Relaxed surfaces of Cu44Ag6Cs2K (P-3m1)

Miller indices refer to the conventional cell with roughly a = 5.0 Å, c = 40.6 Å. A slab's termination, or an adsorbate's site, needn't be the most stable one. Unless it was free, the lattice is the bulk crystal's, which may come from another functional.

A (0001) slab (6 Ag, 2 Cs, 44 Cu and 1 K atoms), relaxed in r2SCAN with the first 48 atoms held:
53
Lattice="5.0337 0 0 -2.5169 4.3593 0 0 0 52.5472" pbc="T T F"
Cs 2.517 1.453 12.583
Ag 0 2.906 15.557
Ag 0 0 15.78
Ag 2.517 1.453 15.912
Cu 1.252 0.723 18.122
Cu 3.782 0.723 18.122
Cu 2.517 2.914 18.122
Cu 0 2.906 18.157
Cu 0 1.451 20.193
Cu 2.517 1.453 20.181
Cu -1.261 3.634 20.193
Cu 1.261 3.634 20.193
Cu 0 0 22.26
Cu 2.517 0.001 22.255
Cu 1.259 2.179 22.255
Cu 3.774 2.179 22.255
Cu 1.259 0.727 24.328
Cu 3.775 0.727 24.328
Cu 0 2.906 24.326
Cu 2.517 2.906 24.328
Cu 0 1.453 26.4
Cu 2.517 1.453 26.4
Cu -1.258 3.633 26.4
Cu 1.258 3.633 26.4
Cu 0 0 28.47
Cu 2.517 0 28.47
Cu -1.258 2.18 28.47
Cu 1.258 2.18 28.47
Cu 1.259 0.727 30.541
Cu 3.775 0.727 30.541
Cu 0 2.906 30.541
Cu 2.517 2.906 30.541
Cu 0 1.454 32.613
Cu 2.517 1.453 32.615
Cu -1.258 3.633 32.613
Cu 1.258 3.633 32.613
Cu 0 0 34.681
Cu -1.257 2.18 34.685
Cu 1.257 2.18 34.685
Cu 0 4.358 34.685
Cu 1.256 0.725 36.747
Cu 3.777 0.725 36.747
Cu 2.517 2.909 36.747
Cu 0 2.906 36.76
Cu 0 1.445 38.819
Cu 2.517 1.453 38.784
Cu -1.265 3.637 38.819
Cu 1.265 3.637 38.819
K 0 0 8.267
Ag 0 2.906 41.021
Ag 0 0 41.169
Ag 2.517 1.453 41.395
Cs 0 2.906 44.311

A (10-12) slab (18 Ag, 6 Cs, 132 Cu and 3 K atoms), relaxed in r2SCAN with the first 69 atoms held:
159
Lattice="5.0337 0 0 0 41.4872 0 0 0 30.0141" pbc="T T F"
Ag 2.517 11.491 12.452
Cu 1.259 35.758 12.466
Cu 3.775 35.758 12.466
Cu 1.265 9.049 12.666
Cu 3.768 9.049 12.666
Cu 0 33.583 12.742
Cu 2.517 33.579 12.74
Ag 2.517 26.725 12.754
Cu 0 6.883 12.948
Cu 2.517 6.871 12.943
Cu 1.256 31.41 13.017
Cu 3.777 31.41 13.017
Cu 1.257 4.702 13.222
Cu 3.776 4.702 13.222
Cu 0 29.234 13.285
Cu 2.517 29.266 13.3
Cu 0 2.523 13.496
Cu 2.517 2.525 13.497
Cs 0 23.512 13.55
Cu 1.259 0.345 13.772
Cu 3.775 0.345 13.772
Ag 0 11.057 13.845
K 2.517 18.911 14.047
Cu 0 39.655 14.047
Cu 2.517 39.655 14.047
Ag 0 26.766 14.249
Cu 1.259 37.478 14.322
Cu 3.775 37.478 14.322
Cs 0 14.311 14.544
Cu 0 35.3 14.597
Cu 2.517 35.298 14.597
Cu 0 8.589 14.809
Cu 2.517 8.557 14.794
Cu 1.257 33.12 14.872
Cu 3.776 33.12 14.872
Cu 1.256 6.412 15.077
Cu 3.777 6.412 15.077
Cu 0 30.94 15.146
Cu 2.517 30.951 15.151
Ag 2.517 11.098 15.34
Cu 0 4.24 15.352
Cu 2.517 4.244 15.354
Cu 1.265 28.774 15.428
Cu 3.768 28.774 15.428
Cu 1.259 2.065 15.628
Cu 3.775 2.065 15.628
Ag 2.517 26.331 15.642
Cu 0 41.374 15.903
Cu 2.517 41.374 15.903
Cu 1.258 39.197 16.178
Cu 3.775 39.197 16.178
Cu 0 37.02 16.453
Cu 2.517 37.02 16.453
Ag 0 10.575 16.714
Cu 1.258 34.842 16.728
Cu 3.776 34.842 16.728
Cu 1.252 8.133 16.928
Cu 3.782 8.133 16.928
Ag 0 25.809 17.016
Cu 0 32.663 17.002
Cu 2.517 32.667 17.004
Cu 0 5.955 17.205
Cu 2.517 5.967 17.21
Cu 1.261 30.494 17.279
Cu 3.773 30.494 17.279
Cu 1.259 3.786 17.483
Cu 3.774 3.786 17.483
Cu 2.517 28.318 17.547
Cu 0 28.35 17.562
Cu 1.268 9.664 8.433
Cu 3.766 9.664 8.433
Ag 0 11.941 8.522
Cu 0 7.586 8.684
Cu 2.517 7.573 8.677
Cu 1.257 5.471 8.968
Cu 3.777 5.471 8.968
Cs 2.517 24.639 9.143
Cu 0 3.346 9.239
Cu 2.517 3.348 9.241
Cu 1.259 1.209 9.516
Cu 3.775 1.209 9.516
Ag 2.517 11.73 9.637
Cs 2.517 15.092 9.835
Cu 0 40.549 9.788
Cu 2.517 40.549 9.789
K 0 19.967 10.131
Cu 1.258 38.397 10.063
Cu 3.776 38.397 10.063
Ag 2.517 27.818 10.251
Cu 0 36.245 10.335
Cu 2.517 36.246 10.336
Cu 0 9.44 10.54
Cu 2.517 9.339 10.56
Cu 1.26 34.093 10.609
Cu 3.774 34.093 10.609
Cu 1.249 7.251 10.818
Cu 3.785 7.251 10.818
Cu 2.517 31.941 10.872
Cu 0 31.958 10.874
Cu 0 5.105 11.097
Cu 2.517 5.107 11.093
Ag 0 12.057 11.248
Cu 1.236 29.829 11.161
Cu 3.797 29.829 11.161
Cu 1.258 2.95 11.366
Cu 3.775 2.95 11.366
Ag 0 27.355 11.399
Cu 0 0.786 11.64
Cu 2.517 0.788 11.642
Cu 1.259 40.108 11.914
Cu 3.775 40.108 11.914
Cu 0 37.938 12.191
Cu 2.517 37.937 12.191
Cu 0 1.602 17.76
Cu 2.517 1.598 17.76
K 0 17.763 17.975
Cu 1.258 40.911 18.035
Cu 3.776 40.911 18.035
Ag 2.517 10.119 18.064
Ag 2.517 25.844 18.333
Cu 0 38.74 18.312
Cu 2.517 38.742 18.311
Cs 2.517 22.467 18.612
Cu 1.258 36.572 18.583
Cu 3.775 36.572 18.583
Cu 0 34.402 18.856
Cu 2.517 34.405 18.859
Cu 0 7.47 19.059
Cu 2.517 7.601 19.057
Cu 1.26 32.235 19.129
Cu 3.774 32.235 19.129
Ag 0 9.959 19.328
Cu 1.271 5.414 19.353
Cu 3.763 5.414 19.353
Cu 0 30.069 19.402
Cu 2.517 30.067 19.41
Cs 2.517 13.132 19.536
Cu 0 3.274 19.613
Cu 2.517 3.266 19.613
Cu 1.277 27.903 19.724
Cu 3.757 27.903 19.724
Ag 0 25.556 19.812
Cu 1.258 1.119 19.89
Cu 3.776 1.119 19.89
Cu 0 40.452 20.162
Cu 2.517 40.454 20.162
Cu 1.259 38.302 20.436
Cu 3.775 38.302 20.436
Cu 0 36.158 20.707
Cu 2.517 36.16 20.706
Ag 2.517 25.601 21.027
Cu 1.261 34.025 20.978
Cu 3.773 34.025 20.978
Cu 0 31.92 21.245
Cu 2.517 31.898 21.252
Cu 1.23 29.822 21.541
Cu 3.804 29.822 21.541
Cu 0 27.627 21.774
Cu 2.517 27.892 21.944

A (10-13) slab (18 Ag, 6 Cs, 132 Cu and 3 K atoms), relaxed in r2SCAN with the first 67 atoms held:
159
Lattice="5.0337 0 0 2.5169 42.6169 0 0 0 29.3669" pbc="T T F"
Cs 2.517 11.999 12.408
K 5.034 16.626 12.374
Cu 2.517 35.741 12.43
Cu 5.034 35.741 12.43
Cu 3.775 37.935 12.374
Cu 6.292 37.935 12.374
Cu 2.517 31.355 12.542
Cu 5.034 31.351 12.54
Cu 3.776 33.547 12.485
Cu 6.292 33.547 12.485
Cu 2.517 26.974 12.648
Cu 3.773 29.166 12.599
Cu 6.294 29.166 12.599
Cu 5.034 27.004 12.666
Ag 5.034 8.723 12.879
Ag 2.517 24.421 13.36
Cu 2.517 3.419 14.22
Cu 5.034 3.43 14.226
Cu 1.265 5.614 14.163
Cu 3.768 5.614 14.163
Ag 2.517 8.065 14.194
Cu 1.257 1.233 14.28
Cu 3.776 1.233 14.28
Cu 2.517 41.654 14.336
Cu 5.034 41.656 14.337
Cu 2.517 37.266 14.448
Cu 5.034 37.266 14.448
Cu 3.775 39.46 14.392
Cu 6.292 39.46 14.392
Cu 3.775 35.072 14.504
Cu 6.292 35.072 14.504
Cu 3.774 30.682 14.616
Cu 6.293 30.682 14.616
Cu 2.517 32.877 14.56
Cu 5.034 32.876 14.559
Ag 5.034 23.85 14.703
Cu 3.782 26.301 14.734
Cu 6.285 26.301 14.734
Cu 2.517 28.485 14.67
Cu 5.034 28.496 14.677
Ag 5.034 7.494 15.536
Ag 2.517 23.192 16.017
Cu 2.517 4.911 16.23
Cu 5.034 4.941 16.248
Cu 1.256 2.749 16.298
Cu 3.777 2.749 16.298
Cu 2.517 0.564 16.357
Cu 5.034 0.56 16.354
Cu 3.776 40.985 16.411
Cu 6.292 40.985 16.411
K 2.517 15.289 16.523
Cs 5.034 19.916 16.488
Cu 3.775 36.597 16.523
Cu 6.292 36.597 16.523
Cu 2.517 38.791 16.467
Cu 5.034 38.79 16.467
Cs 5.034 10.661 16.557
Cu 3.775 32.209 16.634
Cu 6.292 32.209 16.634
Cu 2.517 34.404 16.579
Cu 5.034 34.403 16.579
Cu 3.777 27.828 16.747
Cu 6.29 27.828 16.747
Cu 2.517 30.013 16.689
Cu 5.034 30.017 16.691
Cu 5.034 25.636 16.797
Cu 2.517 25.666 16.815
Cs 2.516 28.904 7.458
K 2.51 15.353 8.701
Ag 5.034 25.745 9.52
Cu 1.263 6.691 10.026
Cu 3.771 6.691 10.026
Cu 1.258 2.447 10.127
Cu 3.775 2.447 10.128
Cu 2.517 4.583 10.057
Cu 5.034 4.584 10.057
Cu 2.517 0.299 10.185
Cu 5.034 0.299 10.185
Ag 5.034 8.973 10.18
Cu 3.776 40.756 10.246
Cu 6.292 40.756 10.246
Cu 2.517 38.585 10.303
Cu 5.034 38.585 10.305
Cu 2.517 34.234 10.412
Cu 5.034 34.235 10.414
Cu 3.775 36.411 10.362
Cu 6.293 36.411 10.362
Cu 5.034 29.895 10.491
Cu 3.776 32.061 10.456
Cu 6.291 32.061 10.456
Ag 2.517 25.336 10.622
Cu 3.773 27.752 10.581
Cu 6.294 27.752 10.581
Cu 2.517 29.91 10.566
Cs 2.514 21.605 11.281
Ag 2.517 8.655 11.373
Ag 5.033 24.483 11.978
Cu 1.255 4.019 12.145
Cu 3.779 4.019 12.145
Cu 2.517 6.157 12.102
Cu 5.034 6.188 12.09
Cu 2.517 1.854 12.202
Cu 5.034 1.855 12.205
Cu 2.517 40.118 12.314
Cu 5.034 40.119 12.317
Cu 3.775 42.298 12.26
Cu 6.292 42.298 12.26
Ag 2.516 7.42 16.924
Ag 5.034 23.121 17.357
Ag 5.033 6.792 18.16
Cu 5.034 2.008 18.345
Cu 2.517 2.056 18.389
Cu 1.24 4.261 18.356
Cu 3.794 4.262 18.356
Cu 3.78 42.453 18.431
Cu 6.288 42.453 18.431
Cu 3.767 38.098 18.527
Cu 6.301 38.098 18.526
Cu 2.517 40.277 18.494
Cu 5.034 40.267 18.495
Cu 2.517 35.915 18.601
Cu 5.034 35.905 18.584
Cu 2.517 31.554 18.713
Cu 5.034 31.557 18.714
Cu 3.774 33.733 18.657
Cu 6.293 33.734 18.658
Ag 2.517 22.664 18.769
Cu 2.517 27.192 18.819
Cu 5.034 27.187 18.827
Cu 3.777 29.373 18.763
Cu 6.29 29.373 18.763
Cu 3.792 25.007 18.925
Cu 6.276 25.007 18.925
Ag 2.515 6.254 19.513
Ag 5.034 22.553 19.993
Cu 5.035 3.278 20.37
Cu 2.518 3.517 20.378
Cu 1.282 1.257 20.453
Cu 3.753 1.258 20.453
Cu 5.035 37.425 20.54
Cu 2.517 41.737 20.514
Cu 5.034 41.72 20.515
Ag 5.031 5.722 20.624
Cu 2.516 37.42 20.64
Cu 3.773 39.574 20.585
Cu 6.295 39.573 20.586
Cu 2.517 33.114 20.741
Cu 5.034 33.116 20.739
Cu 3.774 35.265 20.68
Cu 6.294 35.266 20.684
Cu 2.517 28.842 20.836
Cu 5.034 28.82 20.842
Cu 3.778 30.964 20.786
Cu 6.29 30.964 20.786
Cu 2.517 24.515 20.934
Cu 3.748 26.722 20.924
Cu 6.32 26.722 20.924
Cu 5.034 24.754 21.118
Cs 4.955 37.161 23.694

A (10-11) slab (18 Ag, 6 Cs, 132 Cu and 3 K atoms), relaxed in r2SCAN with the first 97 atoms held:
159
Lattice="5.0337 0 0 2.5169 40.7943 0 0 0 32.7039" pbc="T T F"
Ag 2.517 12.152 12.524
Ag 5.034 27.531 12.716
Cu 3.776 33.916 12.672
Cu 6.291 33.916 12.672
Cu 2.517 1.438 12.834
Cu 5.034 1.437 12.834
Cu 1.265 9.746 12.992
Cu 3.768 9.746 12.992
Cu 2.517 31.788 13.176
Cu 5.034 31.776 13.172
K 2.517 19.698 13.335
Cu 3.775 40.096 13.335
Cu 6.292 40.096 13.335
Cu 2.517 7.609 13.495
Cu 5.034 7.621 13.499
Cu 3.768 29.651 13.678
Cu 6.299 29.651 13.678
Cu 2.517 37.959 13.836
Cu 5.034 37.959 13.837
Cu 1.257 5.481 13.999
Cu 3.776 5.481 13.999
Ag 5.034 11.866 13.955
Ag 2.517 27.245 14.146
Cs 5.034 15.175 14.311
Cu 3.776 35.822 14.337
Cu 6.292 35.822 14.337
Cu 2.517 3.344 14.501
Cu 5.034 3.342 14.5
Cu 2.517 33.687 14.839
Cu 5.034 33.683 14.837
Cu 1.259 1.205 15.001
Cu 3.775 1.205 15.001
Cu 2.517 9.478 15.16
Cu 5.034 9.512 15.171
Cu 3.773 31.555 15.339
Cu 6.294 31.555 15.339
Ag 2.517 12.063 15.438
Cu 2.517 39.863 15.503
Cu 5.034 39.863 15.503
Ag 5.034 26.868 15.567
Cu 1.256 7.375 15.666
Cu 3.777 7.375 15.666
Cu 2.517 29.419 15.834
Cu 5.034 29.453 15.845
Cu 3.775 37.726 16.004
Cu 6.292 37.726 16.004
Cu 2.517 5.248 16.168
Cu 5.034 5.243 16.166
Cu 2.517 35.589 16.505
Cu 5.034 35.587 16.504
Cu 1.259 3.109 16.668
Cu 3.775 3.109 16.668
Cs 2.517 23.756 16.694
Ag 5.034 11.686 16.859
Cu 3.774 33.45 17.006
Cu 6.293 33.45 17.006
Ag 2.517 27.065 17.05
Cu 2.517 0.971 17.169
Cu 5.034 0.972 17.169
Cu 1.252 9.28 17.327
Cu 3.782 9.28 17.327
Cu 2.517 31.31 17.506
Cu 5.034 31.322 17.51
K 5.034 19.233 17.67
Cu 3.775 39.63 17.67
Cu 6.292 39.63 17.67
Cu 5.034 7.143 17.829
Cu 2.517 7.155 17.833
Cu 3.782 29.185 18.013
Cu 6.285 29.185 18.013
Cu 2.517 37.494 18.171
Cu 5.034 37.493 18.171
Cu 1.259 5.015 18.333
Cu 3.774 5.015 18.333
Ag 2.517 11.4 18.289
Ag 5.034 26.779 18.481
Cs 2.517 14.709 18.645
Cu 3.775 35.356 18.672
Cu 6.292 35.356 18.672
Cu 2.517 2.876 18.834
Cu 5.034 2.878 18.835
Cu 2.517 33.217 19.172
Cu 5.034 33.222 19.173
Cu 1.258 0.739 19.336
Cu 3.775 0.739 19.336
Cu 2.517 9.046 19.506
Cu 5.034 9.012 19.494
Cu 3.777 31.09 19.674
Cu 6.29 31.09 19.674
Ag 5.034 11.597 19.772
Cu 2.517 39.397 19.837
Cu 5.034 39.397 19.837
Ag 2.517 26.402 19.902
Cu 1.261 6.91 20
Cu 3.773 6.91 20
Cu 2.517 28.987 20.18
Cu 5.034 28.953 20.168
Ag 5.034 12.179 8.569
Cu 1.268 9.907 8.717
Cu 3.766 9.907 8.717
Cu 2.517 7.855 9.18
Cu 5.034 7.868 9.184
Cs 2.506 15.44 9.442
K 5.03 20.032 9.451
Cu 1.257 5.795 9.689
Cu 3.777 5.795 9.689
Ag 2.517 12.089 9.702
Cu 2.517 3.713 10.181
Cu 5.034 3.711 10.179
Cu 1.258 1.613 10.678
Cu 3.775 1.613 10.678
Cu 5.034 9.91 10.836
Cu 2.517 9.81 10.867
Cu 2.517 40.299 11.18
Cu 5.034 40.299 11.181
Cu 1.249 7.763 11.342
Cu 3.785 7.763 11.342
Ag 5.034 12.585 11.267
Cu 3.775 38.179 11.68
Cu 6.293 38.179 11.68
Cu 2.517 5.663 11.839
Cu 5.034 5.661 11.843
Cs 5.048 24.24 12.2
Cu 2.517 36.051 12.177
Cu 5.034 36.053 12.178
Cu 1.259 3.55 12.334
Cu 3.775 3.55 12.334
Cu 3.775 37.272 20.336
Cu 6.292 37.272 20.336
Cu 2.517 4.774 20.491
Cu 5.034 4.775 20.492
Cu 2.517 35.143 20.835
Cu 5.034 35.147 20.837
Cu 1.258 2.644 20.994
Cu 3.775 2.644 20.994
Ag 5.034 26.577 21.208
Cu 3.777 33.018 21.332
Cu 6.29 33.018 21.332
Cu 2.517 0.519 21.492
Cu 5.034 0.519 21.493
Cs 5.052 23.251 21.816
Cu 2.517 30.891 21.829
Cu 5.034 30.89 21.837
Cu 3.775 39.197 21.994
Cu 6.292 39.197 21.994
Cu 3.793 28.768 22.374
Cu 6.274 28.768 22.374
Cu 2.517 37.09 22.49
Cu 5.034 37.092 22.489
Ag 2.518 26.438 22.707
Cu 3.778 34.995 22.984
Cu 6.29 34.995 22.984
Cu 2.517 32.928 23.468
Cu 5.034 32.906 23.478
Ag 5.035 26.611 23.912
Cu 3.747 30.871 23.982
Cu 6.321 30.871 23.982
Cu 2.517 28.712 24.44
Cu 5.034 28.989 24.577

A (10-13) slab (18 Ag, 6 Cs, 132 Cu and 3 K atoms), relaxed in r2SCAN with the first 53 atoms held:
159
Lattice="5.0337 0 0 2.5169 42.6169 0 0 0 28.0247" pbc="T T F"
Ag 5.034 10.169 12.339
Ag 2.517 25.868 12.82
Cu 2.517 7.586 13.033
Cu 1.256 5.425 13.101
Cu 3.777 5.425 13.101
Cu 5.034 7.617 13.051
Cu 1.259 1.044 13.214
Cu 3.775 1.044 13.214
Cu 2.517 3.239 13.159
Cu 5.034 3.236 13.157
K 2.517 17.964 13.326
Cs 5.034 22.592 13.291
Cu 3.775 39.273 13.326
Cu 6.292 39.273 13.326
Cu 2.517 41.466 13.27
Cu 5.034 41.466 13.269
Cs 5.034 13.337 13.36
Cu 3.775 34.884 13.437
Cu 6.292 34.884 13.437
Cu 2.517 37.079 13.382
Cu 5.034 37.079 13.381
Cu 2.517 32.689 13.492
Cu 5.034 32.693 13.494
Cu 2.517 28.342 13.618
Cu 5.034 28.311 13.6
Cu 3.777 30.503 13.55
Cu 6.29 30.503 13.55
Ag 2.517 10.061 13.831
Ag 5.034 25.759 14.312
Cu 1.252 6.952 15.114
Cu 3.782 6.952 15.114
Ag 5.034 9.403 15.146
Cu 1.259 2.571 15.232
Cu 3.774 2.571 15.232
Cu 2.517 4.768 15.178
Cu 5.034 4.757 15.172
Cu 2.517 0.375 15.288
Cu 5.034 0.377 15.289
Cu 3.775 40.797 15.344
Cu 6.292 40.797 15.344
Cu 2.517 38.604 15.4
Cu 5.034 38.604 15.4
Cu 2.517 34.213 15.511
Cu 5.034 34.215 15.512
Cu 3.775 36.41 15.456
Cu 6.292 36.41 15.456
Cu 2.517 29.833 15.628
Cu 5.034 29.822 15.622
Cu 3.776 32.019 15.568
Cu 6.291 32.019 15.568
Ag 2.517 25.187 15.655
Cu 3.768 27.639 15.686
Cu 6.299 27.639 15.686
Cs 2.922 2.365 5.99
Ag 1.996 11.034 8.433
Cs 2.511 24.167 8.717
Cu 5.203 8.637 8.774
Cu 1.353 6.554 8.911
Cu 3.867 6.567 8.914
Cu 2.669 8.668 8.886
Cu 2.572 4.442 9.006
Cu 5.086 4.44 8.967
Cu 0.019 0.167 9.091
Cu 2.534 0.164 9.114
Cu 1.281 2.308 9.068
Cu 3.817 2.309 9.115
Ag 5.032 27.461 9.144
Cu 2.523 38.457 9.23
Cu 5.04 38.459 9.229
Cu 3.786 40.623 9.164
Cu 6.303 40.623 9.164
Cu 2.52 34.139 9.343
Cu 5.036 34.128 9.343
Cu 3.78 36.294 9.284
Cu 6.295 36.294 9.284
Cu 3.761 31.983 9.395
Cu 6.311 31.983 9.395
K 5.03 19.322 9.512
Cu 2.519 29.756 9.477
Cu 5.036 29.932 9.483
Ag 4.599 10.92 9.642
Ag 2.516 27.125 10.286
Cu 1.298 8.192 10.943
Cu 3.839 8.23 10.942
Cu 5.074 6.043 11.016
Cu 2.563 6.053 11.016
Cu 1.285 3.879 11.081
Cu 3.806 3.882 11.089
Ag 2.384 10.629 11.133
Cu 2.532 1.702 11.153
Cu 5.056 1.697 11.158
Cu 2.524 39.962 11.243
Cu 5.041 39.965 11.243
Cu 3.785 42.139 11.187
Cu 6.306 42.142 11.186
Cu 3.781 37.782 11.304
Cu 6.295 37.782 11.304
Cu 3.774 33.42 11.42
Cu 6.297 33.42 11.42
Cu 2.519 35.604 11.36
Cu 5.036 35.599 11.359
Cu 3.799 29.023 11.519
Cu 6.27 29.023 11.519
Cu 2.518 31.214 11.463
Cu 5.035 31.251 11.495
Ag 5.034 26.437 11.636
Ag 2.52 8.885 16.421
Ag 5.033 24.5 16.8
K 5.036 16.593 17.129
Cu 1.259 4.032 17.246
Cu 3.775 4.03 17.247
Cu 2.516 6.228 17.153
Cu 5.033 6.2 17.179
Cu 2.517 1.855 17.312
Cu 5.035 1.855 17.309
Cu 2.517 40.112 17.422
Cu 5.034 40.113 17.421
Cu 3.775 42.293 17.368
Cu 6.293 42.294 17.367
Cu 2.517 35.75 17.531
Cu 5.034 35.751 17.534
Cu 3.775 37.932 17.479
Cu 6.292 37.932 17.479
Cu 2.517 31.397 17.644
Cu 5.034 31.398 17.642
Cu 3.775 33.571 17.59
Cu 6.292 33.57 17.59
Cu 2.517 27.128 17.75
Cu 3.784 29.236 17.704
Cu 6.284 29.236 17.703
Cu 5.034 27.032 17.757
Ag 5.041 8.657 17.884
Cs 2.513 21.327 17.969
Cs 2.54 11.768 18.266
Ag 2.517 24.652 18.429
Ag 2.524 7.891 19.062
Cu 1.26 5.515 19.209
Cu 3.775 5.513 19.21
Cu 2.517 3.346 19.328
Cu 5.035 3.356 19.322
Cu 1.258 1.179 19.382
Cu 3.777 1.179 19.381
Cu 2.517 41.623 19.44
Cu 5.034 41.624 19.438
Ag 5.033 24.322 19.522
Cu 2.517 37.28 19.546
Cu 5.034 37.281 19.549
Cu 3.776 39.452 19.491
Cu 6.292 39.452 19.492
Cu 3.776 35.115 19.603
Cu 6.292 35.114 19.603
Cu 3.776 30.816 19.721
Cu 6.291 30.816 19.721
Cu 2.517 32.958 19.663
Cu 5.034 32.957 19.664
Cu 3.767 26.585 19.828
Cu 6.3 26.585 19.828
Cu 2.517 28.691 19.797
Cu 5.034 28.681 19.79

A (10-12) slab (18 Ag, 6 Cs, 132 Cu and 3 K atoms), relaxed in r2SCAN with the first 57 atoms held:
159
Lattice="5.0337 0 0 0 41.4872 0 0 0 28.8909" pbc="T T F"
Cu 0 0.803 12.177
Cu 2.517 0.803 12.177
Cu 1.258 40.113 12.452
Cu 3.775 40.113 12.452
Cu 0 37.936 12.727
Cu 2.517 37.936 12.727
Ag 2.517 11.491 12.988
Cu 1.259 35.758 13.002
Cu 3.775 35.758 13.002
Cu 1.265 9.049 13.202
Cu 3.768 9.049 13.202
Ag 2.517 26.725 13.29
Cu 0 33.583 13.278
Cu 2.517 33.579 13.276
Cu 0 6.883 13.484
Cu 2.517 6.871 13.479
Cu 1.256 31.41 13.553
Cu 3.777 31.41 13.553
Cu 1.257 4.702 13.758
Cu 3.776 4.702 13.758
Cu 0 29.234 13.821
Cu 2.517 29.266 13.836
Cu 0 2.523 14.032
Cu 2.517 2.525 14.033
Cs 0 23.512 14.086
Cu 1.259 0.345 14.308
Cu 3.775 0.345 14.308
Ag 0 11.057 14.381
K 2.517 18.911 14.583
Cu 0 39.655 14.583
Cu 2.517 39.655 14.583
Ag 0 26.766 14.785
Cu 1.259 37.478 14.858
Cu 3.775 37.478 14.858
Cs 0 14.311 15.08
Cu 0 35.3 15.133
Cu 2.517 35.298 15.133
Cu 0 8.589 15.345
Cu 2.517 8.557 15.33
Cu 1.257 33.12 15.408
Cu 3.776 33.12 15.408
Cu 1.256 6.412 15.613
Cu 3.777 6.412 15.613
Cu 0 30.94 15.682
Cu 2.517 30.951 15.687
Cu 0 4.24 15.888
Cu 2.517 4.244 15.89
Ag 2.517 11.098 15.876
Cu 1.265 28.774 15.964
Cu 3.768 28.774 15.964
Cu 1.259 2.065 16.164
Cu 3.775 2.065 16.164
Ag 2.517 26.331 16.178
Cu 0 41.374 16.439
Cu 2.517 41.374 16.439
Cu 1.258 39.197 16.714
Cu 3.775 39.197 16.714
Cu 1.259 40.969 8.273
Cu 3.775 40.969 8.273
Cu 0 38.854 8.466
Cu 2.517 38.852 8.467
Cu 1.256 36.722 8.74
Cu 3.777 36.722 8.74
Cu 1.266 9.727 8.979
Cu 3.768 9.727 8.979
Cu 0 34.58 9.007
Cu 2.517 34.592 9.006
Ag 0 12.008 9.058
Cu 0 7.649 9.221
Cu 2.517 7.637 9.214
Cs 2.517 24.67 9.273
Cu 1.275 32.456 9.275
Cu 3.759 32.456 9.275
Cu 1.257 5.536 9.503
Cu 3.777 5.536 9.503
Ag 0 27.938 9.469
Cu 2.517 30.248 9.574
Cu 0 30.426 9.566
Cu 0 3.416 9.766
Cu 2.517 3.417 9.767
Cu 1.259 1.285 9.985
Cu 3.775 1.285 9.985
Ag 2.517 11.78 10.18
Cu 0 40.61 10.334
Cu 2.517 40.611 10.334
Cs 2.517 15.142 10.374
Ag 2.517 27.719 10.644
Cu 1.258 38.422 10.598
Cu 3.776 38.422 10.598
K 0 19.963 10.658
Cu 0 36.254 10.868
Cu 2.517 36.259 10.868
Cu 2.517 9.378 11.1
Cu 0 9.47 11.087
Cu 1.262 34.093 11.141
Cu 3.772 34.093 11.141
Cu 1.25 7.28 11.355
Cu 3.784 7.28 11.355
Cu 0 31.946 11.434
Cu 2.517 31.905 11.405
Cu 0 5.128 11.632
Cu 2.517 5.129 11.629
Cu 1.236 29.732 11.681
Cu 3.798 29.732 11.681
Ag 0 12.084 11.787
Cu 1.258 2.961 11.889
Cu 3.776 2.961 11.889
Ag 0 27.174 12.056
Cu 0 37.033 17.003
Cu 2.517 37.031 17.002
Ag 0 10.649 17.11
Cu 1.258 34.86 17.263
Cu 3.775 34.86 17.263
Ag 0 25.754 17.381
Cu 1.237 8.093 17.483
Cu 3.797 8.093 17.483
Cu 0 32.699 17.533
Cu 2.517 32.697 17.536
Cu 0 5.879 17.732
Cu 2.517 5.92 17.76
Cu 1.25 30.551 17.813
Cu 3.784 30.551 17.813
Cu 1.262 3.729 18.021
Cu 3.772 3.729 18.021
Cu 0 28.364 18.083
Cu 2.517 28.458 18.067
Cu 0 1.563 18.295
Cu 2.517 1.56 18.293
Ag 2.517 10.105 18.524
K 0 17.867 18.505
Cu 1.258 40.859 18.556
Cu 3.776 40.859 18.556
Cs 2.517 22.7 18.794
Cu 0 38.695 18.906
Cu 2.517 38.695 18.905
Ag 2.517 26.06 18.991
Cu 1.258 36.557 19.128
Cu 3.775 36.557 19.128
Cu 0 34.428 19.391
Cu 2.517 34.426 19.389
Cu 0 7.402 19.595
Cu 2.517 7.577 19.589
Ag 0 9.891 19.698
Cu 1.257 32.309 19.664
Cu 3.777 32.309 19.664
Cu 1.275 5.373 19.892
Cu 3.759 5.373 19.892
Cs 2.517 13.157 19.897
Cu 0 30.197 19.948
Cu 2.517 30.209 19.954
Ag 0 25.84 20.111
Cu 0 3.25 20.15
Cu 2.517 3.238 20.152
Cu 1.267 28.119 20.189
Cu 3.767 28.119 20.189
Cu 1.257 1.12 20.428
Cu 3.777 1.12 20.428
Cu 0 40.491 20.618
Cu 2.517 40.493 20.616
